Relaxed crystal structures

CaPbAl4O8 (Imm2), relaxed in r2SCAN+rVV10:
{"group": "Imm2", "cell": {"a": 7.968, "b": 8.939, "c": 4.989}, "sites": [["Ca", "2a", 0, 0, 0], ["Pb", "2b", 0, 0.5, 0.488], ["Al", "8e", 0.2083, 0.1672, 0.4772], ["O", "4c", 0.3024, 0, 0.3598], ["O", "4d", 0, 0.1659, 0.3713], ["O", "8e", 0.2074, 0.1717, 0.8294]]}

SrSmAlO4 (I4mm), relaxed in r2SCAN+rVV10:
{"group": "I4mm", "cell": {"a": 3.705, "c": 12.244}, "sites": [["Sr", "2a", 0, 0, 0], ["Sm", "2a", 0, 0, 0.2839], ["Al", "2a", 0, 0, 0.6409], ["O", "2a", 0, 0, 0.477], ["O", "2a", 0, 0, 0.8051], ["O", "4b", 0, 0.5, 0.151]]}

CaSmAlO4 (I4mm), relaxed in r2SCAN+rVV10:
{"group": "I4mm", "cell": {"a": 3.648, "c": 11.993}, "sites": [["Ca", "2a", 0, 0, 0], ["Sm", "2a", 0, 0, 0.2845], ["Al", "2a", 0, 0, 0.6347], ["O", "2a", 0, 0, 0.4758], ["O", "2a", 0, 0, 0.8108], ["O", "4b", 0, 0.5, 0.1465]]}

SrNdAlO4 (I4mm), relaxed in r2SCAN+rVV10:
{"group": "I4mm", "cell": {"a": 3.725, "c": 12.354}, "sites": [["Sr", "2a", 0, 0, 0], ["Nd", "2a", 0, 0, 0.2838], ["Al", "2a", 0, 0, 0.6389], ["O", "2a", 0, 0, 0.4786], ["O", "2a", 0, 0, 0.8045], ["O", "4b", 0, 0.5, 0.1492]]}

NaAlO2 (R-3m), relaxed in r2SCAN+rVV10:
{"group": "R-3m", "cell": {"a": 2.86, "c": 15.782}, "sites": [["Na", "3a", 0, 0, 0], ["Al", "3b", 0, 0, 0.5], ["O", "6c", 0, 0, 0.2301]]}

LiAlO2 (R-3m), relaxed in r2SCAN+rVV10:
{"group": "R-3m", "cell": {"a": 2.792, "c": 14.103}, "sites": [["Li", "3a", 0, 0, 0], ["Al", "3b", 0, 0, 0.5], ["O", "6c", 0, 0, 0.2388]]}
